Relaxed crystal structures

Ti3WC4 (R-3m), relaxed in r2SCAN+rVV10:
{"group": "R-3m", "cell": {"a": 3.054, "c": 30.063}, "sites": [["Ti", "3a", 0, 0, 0], ["Ti", "6c", 0, 0, 0.2506], ["W", "3b", 0, 0, 0.5], ["C", "6c", 0, 0, 0.125], ["C", "6c", 0, 0, 0.375]]}

Zr3NbC4 (R-3m), relaxed in r2SCAN+rVV10:
{"group": "R-3m", "cell": {"a": 3.281, "c": 32.192}, "sites": [["Zr", "3a", 0, 0, 0], ["Zr", "6c", 0, 0, 0.2487], ["Nb", "3b", 0, 0, 0.5], ["C", "6c", 0, 0, 0.1277], ["C", "6c", 0, 0, 0.3759]]}

UTaC2 (R-3m), relaxed in r2SCAN+rVV10:
{"group": "R-3m", "cell": {"a": 3.234, "c": 17.002}, "sites": [["U", "3a", 0, 0, 0], ["Ta", "3b", 0, 0, 0.5], ["C", "6c", 0, 0, 0.2404]]}

Ti4WC5 (R-3m), relaxed in r2SCAN+rVV10:
{"group": "R-3m", "cell": {"a": 3.053, "c": 37.584}, "sites": [["Ti", "6c", 0, 0, 0.1997], ["Ti", "6c", 0, 0, 0.4007], ["W", "3a", 0, 0, 0], ["C", "3b", 0, 0, 0.5], ["C", "6c", 0, 0, 0.0999], ["C", "6c", 0, 0, 0.3]]}

UHf4C5 (R-3m), relaxed in r2SCAN+rVV10:
{"group": "R-3m", "cell": {"a": 3.304, "c": 41.113}, "sites": [["U", "3a", 0, 0, 0], ["Hf", "6c", 0, 0, 0.1987], ["Hf", "6c", 0, 0, 0.404], ["C", "3b", 0, 0, 0.5], ["C", "6c", 0, 0, 0.1016], ["C", "6c", 0, 0, 0.2969]]}
